Relaxed point defects in YF3 (Pnma)

Each is one defect in a periodic cell, named by the atoms that it adds and removes. Nearby atoms may have rearranged, and its site needn't be the most stable one. Unless it was free, the lattice is the bulk crystal's, which may come from another functional.

One interstitial Se atom (F72SeY24, charge -2), loosely relaxed in r2SCAN:
97
Lattice="6.3779 -6.8623 4.3746 -6.3779 -6.8623 -4.3746 6.3779 0 -8.7491" pbc="T T T"
F 1.812 -5.637 -10.645
Y 2.43 -8.782 -10.483
F 4.259 -10.079 -9.985
F 1.127 -7.459 -9.157
Y 5.589 -8.573 -8.957
F 3.348 -5.077 -8.944
Y 5.538 -1.681 -8.882
Y 0.971 -5.188 -8.651
F 3.373 -8.583 -8.246
F -0.939 -6.438 -8.242
F 5.418 -6.439 -8.152
F 5.432 -13.247 -8.141
F 5.527 -10.698 -8.053
F 5.416 -3.842 -8.116
F 2.121 -10.735 -7.057
F 2.14 -6.414 -7.07
F 8.539 -6.431 -7.146
F 2.13 -3.86 -7.134
F 8.399 -3.976 -6.965
Y 4.015 -11.991 -6.896
F 0.132 -8.636 -6.933
F 6.559 -8.527 -6.926
Y 4.051 -5.15 -6.794
F 6.442 -1.783 -6.781
Y 2.326 -8.554 -6.258
Y 8.817 -8.533 -6.339
Y 2.357 -1.74 -6.305
F -2.03 -7.283 -6.19
F -0.177 -5.157 -6.118
F 6.21 -5.189 -6.095
F 4.227 -0.452 -6.053
F 4.216 -9.837 -6.015
F 4.259 -7.295 -6.043
F 4.216 -3.02 -6.011
F 5.91 -11.952 -5.934
F 7.529 -9.867 -5.005
F 1.039 -3.051 -5.016
F 1.049 -9.826 -4.917
F 1.03 -7.289 -4.895
F 7.468 -7.306 -4.907
F 3.126 -12.004 -4.804
F 7.387 -3.091 -4.805
Y 5.584 -8.594 -4.697
F 3.031 -5.153 -4.749
F 9.412 -5.217 -4.736
Y -0.935 -8.581 -4.64
Y 5.537 -1.711 -4.62
Y 0.909 -12.018 -4.195
Y 7.201 -5.194 -4.071
Y 0.789 -5.129 -4.114
F 3.296 -1.717 -4.051
F 3.34 -8.517 -4.034
F 9.713 -8.548 -3.963
Se -3.844 -7.274 -3.921
F 5.296 -6.449 -3.876
F -1.148 -3.904 -3.901
F 5.472 -10.667 -3.815
F -0.984 -6.44 -3.762
F 5.266 -3.862 -3.823
F -2.504 -9.498 -3.392
F 2.177 -10.659 -2.864
F 0.193 -2.017 -2.867
F 2.2 -13.223 -2.793
F 2.111 -6.408 -2.726
F 8.502 -6.447 -2.686
F 2.109 -3.881 -2.739
Y 4.117 -11.97 -2.562
F 0.112 -8.611 -2.595
F 6.548 -8.513 -2.623
Y 4 -5.111 -2.473
Y -2.402 -5.184 -2.427
Y 2.211 -1.641 -2.053
Y 2.348 -8.555 -1.991
F -0.137 -11.756 -1.916
F 6.271 -5.207 -1.894
F 4.282 -9.748 -1.81
F -0.182 -5.11 -1.768
F 4.229 -7.216 -1.691
F 4.106 -2.932 -1.662
F -2.086 -2.954 -1.597
F -2.138 -7.329 -1.501
F 3.034 -11.646 -0.694
F 1.073 -9.78 -0.608
F 1.066 -7.266 -0.576
F 7.465 -7.321 -0.542
F 1.035 -2.951 -0.547
Y 5.534 -8.594 -0.365
F 3.039 -5.114 -0.39
Y 0.926 -11.969 0.077
Y 0.839 -5.128 0.248
F 5.431 -4.076 0.233
F 3.38 -8.479 0.314
F 5.387 -6.5 0.558
F 2.29 -10.516 1.415
Y 4.063 -5.072 1.811
F 4.229 -7.224 2.759
F 6.8 -7.198 3.117

One interstitial Se atom (F72SeY24), loosely relaxed in r2SCAN:
97
Lattice="6.3779 -6.8623 4.3746 -6.3779 -6.8623 -4.3746 6.3779 0 -8.7491" pbc="T T T"
F 2.256 -6.429 -11.431
Y 2.359 -8.617 -10.659
F 1.117 -7.309 -9.274
Y 5.575 -8.644 -8.973
F 3.042 -5.19 -8.967
Y 5.53 -1.748 -9.03
Y 0.856 -5.154 -8.435
F 3.347 -8.609 -8.332
F -0.991 -6.514 -8.254
F 5.312 -6.419 -8.293
F 5.311 -3.908 -8.258
F 5.268 -10.742 -8.163
F 2.097 -10.739 -7.079
F 8.521 -6.445 -7.058
F 8.526 -3.876 -7.063
F 0.151 -8.596 -6.964
F 2.149 -6.445 -7.035
F 2.17 -3.887 -7.037
F 6.508 -8.607 -6.92
F 6.514 -1.732 -6.924
Y 3.962 -12.016 -6.837
F 8.332 -10.787 -6.842
Y 4.054 -5.178 -6.786
Y 2.351 -8.583 -6.287
Y 8.701 -8.621 -6.277
F -0.088 -5.148 -6.26
Y 2.4 -1.725 -6.294
F 6.258 -5.157 -6.195
F 6.163 -12.103 -6.126
F 4.293 -3.019 -6.056
F 4.214 -9.872 -6.006
F -2.133 -7.268 -5.996
F 4.297 -7.309 -6.049
F 4.235 -0.437 -6.008
F 1.027 -9.854 -4.903
F 1.036 -7.289 -4.935
F 7.395 -7.3 -4.924
F 7.452 -3.035 -4.904
F 1.102 -2.949 -4.931
F 3.006 -12.014 -4.82
F 7.399 -9.839 -4.786
F 9.408 -5.152 -4.748
F 3.08 -5.148 -4.742
Y 5.58 -1.757 -4.662
Y -0.829 -8.564 -4.598
Y 5.495 -8.593 -4.561
Se -2.604 -4.415 -4.553
Y 0.899 -5.156 -4.158
Y 0.811 -11.96 -4.079
F 3.241 -8.497 -4.055
Y 7.201 -5.179 -4.096
F -3.038 -8.578 -3.965
F 9.702 -8.616 -3.997
F 3.39 -1.756 -3.969
F 5.308 -10.817 -3.949
F 5.333 -3.877 -3.855
F -1.071 -10.712 -3.813
F 11.606 -6.473 -3.822
F 5.3 -6.424 -3.829
F -0.846 -3.672 -3.781
F -0.873 -6.494 -3.628
F 2.135 -13.42 -2.923
F 2.226 -10.691 -2.786
F 8.523 -6.45 -2.755
Y 4.022 -12.132 -2.703
F 2.129 -6.421 -2.718
F 2.134 -3.836 -2.735
F 6.646 -8.48 -2.612
F 0.163 -1.664 -2.573
F 0.197 -8.664 -2.534
Y 4.014 -5.094 -2.443
F 4.482 -9.472 -2.028
Y -2.188 -5.278 -2.04
Y 2.4 -8.579 -1.886
Y 2.34 -1.709 -1.891
F 6.227 -5.123 -1.783
F -0.186 -12.013 -1.718
F -0.01 -5.1 -1.748
F -2.153 -3.042 -1.655
F -2.133 -9.907 -1.618
F -2.099 -7.431 -1.61
F 4.231 -7.131 -1.602
F 4.246 -2.973 -1.636
F 2.348 -12.336 -0.892
F 7.444 -7.217 -0.608
F 1.068 -7.322 -0.499
F 1.065 -3.018 -0.505
F 1.059 -9.908 -0.45
F 3.05 -5.113 -0.357
F 0.983 -0.507 -0.434
Y 5.611 -8.431 -0.347
Y 0.881 -5.165 0.319
F 3.389 -8.47 0.388
Y 0.702 -12.062 0.473
F 5.359 -6.391 0.566
Y 4.039 -5.172 1.962
F 4.232 -7.334 2.725

One interstitial Se atom (F72SeY24, charge +2), relaxed in r2SCAN:
97
Lattice="6.3779 -6.8623 4.3746 -6.3779 -6.8623 -4.3746 6.3779 0 -8.7491" pbc="T T T"
F 1.834 -6.747 -11.688
Y 2.332 -8.722 -10.421
F 1.068 -7.291 -9.254
F 3.064 -5.135 -9.078
Y 5.567 -8.528 -9.034
Y 5.481 -1.692 -8.912
Y 0.875 -5.141 -8.473
F 3.332 -8.602 -8.352
F 5.338 -6.378 -8.292
F 5.342 -3.87 -8.251
F 5.222 -10.65 -8.194
F -1.064 -6.433 -8.236
F 8.663 -10.996 -7.126
F 2.131 -10.722 -7.092
F 2.164 -6.431 -7.084
F 8.531 -6.444 -7.106
F 2.132 -3.864 -7.069
F 6.54 -8.573 -6.973
F 8.531 -3.855 -7.029
F 0.145 -8.587 -6.91
F 6.496 -1.777 -6.852
Y 3.964 -12.002 -6.821
Y 4.047 -5.139 -6.815
Y 2.424 -8.58 -6.296
Y 8.738 -8.588 -6.32
F -0.117 -5.09 -6.26
Y 2.33 -1.724 -6.303
F 6.24 -11.999 -6.204
F 6.256 -5.137 -6.175
F 4.303 -7.294 -6.083
F 4.249 -2.995 -6.052
F 4.254 -9.862 -6.024
F 4.218 -0.431 -6.032
F -1.839 -6.992 -5.806
F 7.485 -9.881 -4.967
F 1.165 -9.934 -4.922
F 1.166 -7.337 -4.925
F 7.453 -7.293 -4.911
F 1.042 -2.991 -4.867
F 3.055 -11.982 -4.763
F 3.092 -5.152 -4.777
F 9.38 -5.143 -4.756
F 7.375 -3.035 -4.795
Y -0.609 -8.701 -4.678
Y 5.577 -8.546 -4.68
Y 5.509 -1.72 -4.643
Se -3.188 -6.867 -4.37
Y 0.905 -5.168 -4.204
Y 0.818 -12.056 -4.084
Y 7.182 -5.178 -4.06
F 3.383 -8.58 -3.984
F 9.667 -8.569 -3.969
F 3.321 -1.726 -4.039
F -1.046 -10.762 -3.924
F 5.389 -10.687 -3.942
F -1.129 -4.014 -3.913
F 5.309 -6.429 -3.829
F 11.597 -6.389 -3.815
F 5.277 -3.842 -3.783
F -2.713 -8.619 -3.661
F -0.708 -6.554 -3.573
F 2.276 -13.328 -2.78
F 2.11 -10.696 -2.76
F 2.151 -3.901 -2.756
Y 4.054 -11.862 -2.691
F 2.168 -6.428 -2.742
F 8.461 -6.427 -2.659
F 6.505 -8.586 -2.571
F -0.025 -1.885 -2.636
F 0.172 -8.699 -2.546
Y 4.026 -5.13 -2.419
Y -2.087 -5.094 -2.178
Y 2.095 -1.77 -2.188
Y 2.35 -8.551 -1.927
F -0.167 -11.881 -1.819
F 6.224 -5.143 -1.769
F 4.228 -9.868 -1.709
F 0.035 -4.978 -1.735
F -2.104 -9.89 -1.606
F -2.271 -7.258 -1.591
F 4.232 -7.277 -1.632
F -2.145 -2.959 -1.612
F 4.102 -2.744 -1.619
F 0.709 -0.304 -0.802
F 2.717 -11.975 -0.71
F 1.06 -7.251 -0.562
F 7.423 -7.343 -0.454
F 1.135 -2.845 -0.451
F 1.055 -9.823 -0.441
F 3.069 -5.095 -0.359
Y 5.496 -8.618 -0.318
Y 0.614 -11.884 0.312
Y 0.889 -5.106 0.324
F 3.316 -8.628 0.371
F 5.328 -6.471 0.573
Y 4.035 -5.169 1.935
F 4.22 -7.293 2.751

One interstitial Se atom (F72SeY24, charge +4), loosely relaxed in r2SCAN:
97
Lattice="6.3779 -6.8623 4.3746 -6.3779 -6.8623 -4.3746 6.3779 0 -8.7491" pbc="T T T"
F 1.845 -6.587 -11.538
Y 2.315 -8.716 -10.384
F 1.018 -7.29 -9.231
Y 5.569 -8.471 -9.073
F 2.965 -5.105 -8.922
Y 5.504 -1.64 -8.908
F 5.269 -3.917 -8.494
F 3.348 -8.514 -8.385
F 5.259 -6.317 -8.449
Y 0.796 -5.154 -8.387
F 5.522 -13.256 -8.216
F 5.209 -10.612 -8.239
F -1.135 -6.489 -8.182
F 2.138 -10.705 -7.118
F 8.559 -6.384 -7.065
F 8.575 -3.82 -7.055
F 8.789 -10.922 -7.03
F 6.552 -8.593 -7.008
F 2.097 -6.447 -7.006
Y 3.972 -12.006 -6.867
F 0.092 -8.617 -6.922
F 2.023 -3.889 -6.93
F 6.574 -1.804 -6.922
Y 4.018 -5.159 -6.768
Y 2.429 -8.589 -6.284
Y 8.722 -8.511 -6.305
F 6.251 -5.115 -6.281
Y 2.303 -1.725 -6.35
F 6.221 -11.919 -6.162
F -0.273 -5.165 -6.173
F 4.285 -3.002 -6.178
F 4.322 -7.301 -6.118
F 4.272 -0.434 -6.14
F 4.264 -9.873 -6.047
F -2.332 -7.234 -5.801
F -4.676 -7.303 -4.978
F 1.169 -9.966 -4.933
F 7.484 -9.87 -4.927
F 1.065 -7.385 -4.899
F 7.438 -7.28 -4.91
F 3.049 -11.981 -4.808
Y -0.641 -8.823 -4.771
F 3.052 -5.169 -4.775
F 7.37 -3.047 -4.81
Y 5.574 -8.57 -4.675
F 9.431 -5.119 -4.717
Y 5.518 -1.74 -4.709
F 1.048 -2.946 -4.646
Se -3.113 -6.791 -4.151
Y 0.864 -5.227 -4.192
F 3.35 -1.752 -4.186
Y 0.819 -12.102 -4.116
Y 7.176 -5.175 -4.076
F 3.369 -8.611 -4.02
F 9.695 -8.602 -3.984
F 5.354 -10.698 -3.909
F -1.057 -6.6 -3.875
F 5.315 -6.449 -3.861
F 5.251 -3.874 -3.859
F -1.013 -10.772 -3.848
F -2.939 -8.605 -3.822
F -1.095 -4.01 -3.718
F 2.226 -13.354 -2.85
F 2.181 -6.498 -2.793
Y 3.972 -11.862 -2.72
F 2.054 -10.723 -2.737
F 8.457 -6.428 -2.675
F 2.145 -4.039 -2.737
F 0.121 -8.571 -2.586
F 6.489 -8.648 -2.539
F -0.004 -1.547 -2.461
Y 4.043 -5.207 -2.439
Y 2.115 -1.924 -2.44
Y 2.347 -8.552 -1.961
F -2.341 -7.146 -1.79
F 0.136 -5.227 -1.836
F 6.227 -5.124 -1.799
F -0.081 -12.038 -1.69
F -2.083 -9.79 -1.668
F 4.253 -7.329 -1.651
Y -1.971 -4.875 -1.748
F 4.095 -2.879 -1.683
F -2.082 -2.742 -1.689
F 4.192 -9.907 -1.643
F 2.847 -11.978 -0.606
F 1.061 -2.898 -0.586
F 1.063 -9.765 -0.483
F 7.394 -7.373 -0.479
F 1.094 -7.25 -0.517
F 3.095 -5.111 -0.374
Y 5.447 -8.621 -0.252
Y 0.961 -5.109 0.312
F 3.295 -8.581 0.394
Y 0.697 -11.677 0.463
F 5.297 -6.45 0.56
Y 4.091 -5.145 1.99
F 4.219 -7.197 2.849

One interstitial Se atom (F72SeY24, charge -1, atomic moments summing to 0.8 μB), loosely relaxed in r2SCAN:
97
Lattice="6.3779 -6.8623 4.3746 -6.3779 -6.8623 -4.3746 6.3779 0 -8.7491" pbc="T T T"
F 1.796 -5.674 -10.76
Y 2.426 -8.799 -10.42
F 4.294 -10.056 -10.108
F 1.12 -7.45 -9.18
Y 5.596 -8.54 -9.005
F 3.294 -5.064 -8.98
Y 5.516 -1.712 -8.893
Y 0.957 -5.189 -8.663
F 3.388 -8.619 -8.275
F -0.954 -6.444 -8.25
F 5.404 -6.429 -8.177
F 5.397 -13.241 -8.136
F 5.449 -10.669 -8.09
F 5.4 -3.856 -8.139
F 2.12 -10.727 -7.087
F 2.159 -6.434 -7.109
F 8.54 -6.413 -7.108
F 2.107 -3.873 -7.127
F 8.516 -3.907 -7.055
F 0.164 -8.64 -6.952
F 6.557 -8.535 -6.954
Y 3.986 -12.002 -6.873
Y 4.043 -5.153 -6.807
F 6.445 -1.774 -6.804
Y 2.376 -8.558 -6.27
Y 8.793 -8.522 -6.323
Y 2.338 -1.748 -6.31
F -2.044 -7.317 -6.174
F 4.277 -7.3 -6.051
F -0.184 -5.178 -6.113
F 6.241 -5.17 -6.127
F 4.212 -0.456 -6.057
F 5.931 -11.932 -5.983
F 4.218 -9.852 -6.007
F 4.215 -3.02 -6.039
F 7.511 -9.876 -5.006
F 1.036 -3.04 -4.968
F 1.101 -9.857 -4.93
F 1.082 -7.282 -4.919
F 7.45 -7.31 -4.903
F 3.1 -12.011 -4.789
F 3.026 -5.157 -4.763
F 7.374 -3.107 -4.831
Y -0.782 -8.595 -4.735
Y 5.58 -8.607 -4.685
F 9.407 -5.201 -4.747
Y 5.524 -1.715 -4.646
Y 0.887 -12.015 -4.15
Y 7.179 -5.203 -4.065
Y 0.787 -5.15 -4.117
F 3.307 -1.739 -4.069
F -0.97 -10.843 -3.986
F 9.693 -8.55 -3.977
F 3.353 -8.533 -4.023
Se -3.879 -7.396 -3.965
F 5.297 -6.447 -3.869
F -1.133 -3.899 -3.882
F 5.455 -10.695 -3.811
F -1.039 -6.46 -3.81
F 5.262 -3.861 -3.829
F -2.396 -9.056 -3.41
F 2.19 -13.259 -2.787
F 2.172 -10.681 -2.821
F 0.128 -1.912 -2.792
F 2.118 -6.417 -2.727
F 8.479 -6.447 -2.69
F 2.098 -3.893 -2.747
F 0.181 -8.563 -2.617
F 6.534 -8.537 -2.612
Y 4.098 -11.992 -2.537
Y 3.997 -5.129 -2.473
Y -2.383 -5.147 -2.425
Y 2.217 -1.697 -2.115
Y 2.367 -8.561 -1.976
F -0.126 -11.822 -1.848
F 4.271 -9.796 -1.763
F 6.243 -5.166 -1.849
F -0.18 -5.145 -1.785
F 4.246 -7.241 -1.695
F -2.101 -2.971 -1.6
F 4.116 -2.96 -1.64
F -2.2 -7.274 -1.512
F 0.541 -0.309 -1.065
F 2.991 -11.735 -0.612
F 1.055 -9.789 -0.601
F 1.088 -7.262 -0.556
F 1.012 -2.98 -0.585
F 7.455 -7.32 -0.537
Y 5.531 -8.594 -0.357
F 3.06 -5.136 -0.389
Y 0.871 -11.897 0.192
F 3.381 -8.467 0.336
Y 0.855 -5.127 0.253
F 5.383 -6.473 0.55
F 2.277 -10.491 1.434
Y 4.082 -5.147 1.873
F 4.268 -7.254 2.759

One interstitial Se atom (F72SeY24, charge +1, atomic moments summing to 0.8 μB), loosely relaxed in r2SCAN:
97
Lattice="6.3779 -6.8623 4.3746 -6.3779 -6.8623 -4.3746 6.3779 0 -8.7491" pbc="T T T"
F 2.174 -6.458 -11.522
Y 2.347 -8.609 -10.703
F 2.412 -4.826 -9.549
F 1.073 -7.233 -9.248
Y 5.603 -8.725 -9.119
Y 5.521 -1.735 -9.012
Se 3.892 -5.723 -8.825
F 3.385 -8.505 -8.393
Y 0.669 -5.082 -8.267
F 5.324 -10.761 -8.219
F 5.542 -6.579 -8.18
F -1.121 -6.41 -8.184
F 5.421 -3.902 -8.078
F 8.48 -10.646 -7.27
F 2.164 -10.688 -7.105
F 8.528 -6.456 -7.128
F 8.517 -3.882 -7.116
F 6.528 -8.624 -6.977
F 1.98 -6.4 -6.958
F 2.286 -3.903 -7.016
F 0.11 -8.565 -6.936
F 6.533 -1.676 -6.942
Y 4.036 -11.986 -6.794
Y 8.703 -8.592 -6.294
Y 2.33 -8.53 -6.301
Y 2.338 -1.682 -6.303
F 6.415 -5.174 -6.158
Y 4.245 -4.988 -6.199
F 6.194 -11.994 -6.109
F 4.234 -9.809 -6.057
F 4.231 -7.238 -6.062
F -0.233 -5.08 -6.135
F 4.299 -2.82 -6.05
F -2.185 -7.293 -6.05
F 4.226 -0.376 -5.998
F 1.034 -9.857 -4.947
F 7.427 -7.281 -4.899
F 1.081 -3.002 -4.9
F 7.435 -2.964 -4.883
F 3.019 -11.999 -4.763
F 7.354 -9.807 -4.819
F 1.03 -7.297 -4.83
F -3.394 -5.164 -4.833
F 9.428 -5.173 -4.763
Y -0.862 -8.586 -4.664
Y 5.52 -8.552 -4.667
Y 5.569 -1.626 -4.626
F 2.967 -5.131 -4.534
Y 0.813 -11.991 -4.131
F -3.09 -8.638 -4.053
Y 7.277 -5.131 -4.073
F 9.696 -8.592 -3.992
F 3.308 -8.525 -4.028
F 5.277 -6.358 -3.953
Y 0.794 -5.148 -4.039
F 5.253 -3.909 -4.029
F 3.324 -1.717 -3.991
F -1.07 -10.732 -3.864
F -1.096 -6.405 -3.945
F -1.052 -3.814 -3.909
F 5.203 -10.682 -3.838
F 11.667 -6.453 -3.828
F 2.106 -10.709 -2.775
Y -2.4 -5.081 -2.76
F 2.072 -13.289 -2.73
F 8.52 -6.412 -2.705
F 0.162 -8.625 -2.61
F 6.498 -8.573 -2.571
F 2.118 -6.409 -2.633
F 2.101 -3.868 -2.625
F 0.116 -1.731 -2.589
Y 3.93 -12.004 -2.488
Y 4.035 -5.138 -2.408
Y 2.364 -8.579 -1.954
F -2.04 -7.511 -1.863
F -0.153 -5.159 -1.876
F 6.25 -5.118 -1.876
Y 2.326 -1.712 -1.936
F -0.166 -12.033 -1.8
F 4.2 -9.863 -1.659
F 4.273 -7.29 -1.716
F 4.275 -3 -1.728
F -2.167 -9.961 -1.643
F -2.161 -3.082 -1.632
F 1.058 -9.941 -0.621
F 1.097 -7.358 -0.552
F 7.427 -7.273 -0.553
F 1.023 -3 -0.529
F 1.016 -0.449 -0.538
F 3.11 -5.146 -0.369
Y 5.548 -8.552 -0.306
Y 0.951 -5.146 0.188
Y 0.779 -12.06 0.275
F 3.368 -8.564 0.392
F 5.322 -6.424 0.494
Y 4.032 -5.196 1.928
F 4.241 -7.34 2.711

One interstitial Se atom (F72SeY24, charge +3, atomic moments summing to 0.8 μB), loosely relaxed in r2SCAN:
97
Lattice="6.3779 -6.8623 4.3746 -6.3779 -6.8623 -4.3746 6.3779 0 -8.7491" pbc="T T T"
F 1.888 -6.624 -11.529
Y 2.327 -8.724 -10.4
F 1.035 -7.303 -9.233
Y 5.579 -8.504 -9.058
F 2.983 -5.143 -8.954
Y 5.564 -1.617 -8.94
F 5.273 -3.919 -8.481
F 3.343 -8.555 -8.37
F 5.301 -6.339 -8.384
Y 0.805 -5.154 -8.42
F 5.348 -13.237 -8.194
F 5.227 -10.63 -8.214
F -1.107 -6.462 -8.233
F 2.131 -10.712 -7.11
F 8.55 -6.407 -7.074
F 8.753 -10.954 -7.042
F 6.547 -8.573 -6.99
F 2.111 -6.442 -7.025
F 2.073 -3.885 -7.01
F 8.563 -3.835 -7.047
F 0.11 -8.611 -6.925
F 6.54 -1.788 -6.898
Y 3.964 -12.005 -6.848
Y 4.024 -5.153 -6.784
Y 2.421 -8.586 -6.284
Y 8.731 -8.532 -6.306
F 6.249 -5.105 -6.257
Y 2.311 -1.732 -6.335
F 6.236 -11.959 -6.186
F -0.23 -5.172 -6.203
F 4.311 -7.299 -6.113
F 4.269 -3.007 -6.131
F 4.23 -0.438 -6.08
F 4.255 -9.872 -6.036
F -2.18 -7.207 -5.912
F -5.259 -7.228 -4.99
F 1.16 -9.957 -4.935
F 7.484 -9.874 -4.944
F 1.113 -7.373 -4.9
F 7.44 -7.278 -4.918
F 0.986 -3.017 -4.857
F 3.045 -11.997 -4.788
Y -0.651 -8.779 -4.761
F 3.061 -5.161 -4.781
F 7.364 -3.045 -4.813
Y 5.575 -8.563 -4.681
F 9.406 -5.12 -4.738
Y 5.497 -1.733 -4.683
Y 0.879 -5.188 -4.196
Y 0.815 -12.089 -4.116
Se -3.045 -6.64 -4.063
Y 7.175 -5.176 -4.073
F 3.313 -1.752 -4.089
F 3.374 -8.595 -4.011
F 9.714 -8.574 -3.982
F -1.022 -10.768 -3.869
F 5.357 -10.7 -3.915
F -0.956 -6.644 -3.874
F 5.303 -6.432 -3.869
F -1.121 -4.051 -3.757
F 5.255 -3.862 -3.837
F -2.861 -8.546 -3.739
F 2.191 -13.322 -2.794
F 2.08 -10.714 -2.751
F 2.175 -6.46 -2.772
F 2.139 -3.912 -2.784
Y 3.997 -11.9 -2.701
F 8.459 -6.425 -2.68
F 0.147 -8.606 -2.575
F 6.502 -8.6 -2.593
F 0.051 -1.742 -2.574
Y 4.019 -5.174 -2.447
Y 2.201 -1.794 -2.191
Y 2.356 -8.559 -1.949
F 0.139 -5.192 -1.826
F 6.216 -5.135 -1.803
Y -1.981 -4.891 -1.796
F -0.14 -11.973 -1.738
F 4.219 -9.903 -1.67
F 4.249 -7.312 -1.651
F -2.269 -7.187 -1.678
F -2.085 -2.765 -1.677
F -2.085 -9.83 -1.642
F 4.122 -2.911 -1.628
F 2.829 -11.91 -0.622
F 1.065 -9.808 -0.462
F 7.404 -7.361 -0.5
F 1.094 -7.266 -0.524
F 1.11 -2.927 -0.519
F 3.081 -5.121 -0.372
Y 5.479 -8.627 -0.278
Y 0.939 -5.121 0.322
Y 0.665 -11.801 0.376
F 3.31 -8.599 0.387
F 5.318 -6.465 0.563
Y 4.069 -5.15 1.961
F 4.247 -7.218 2.795
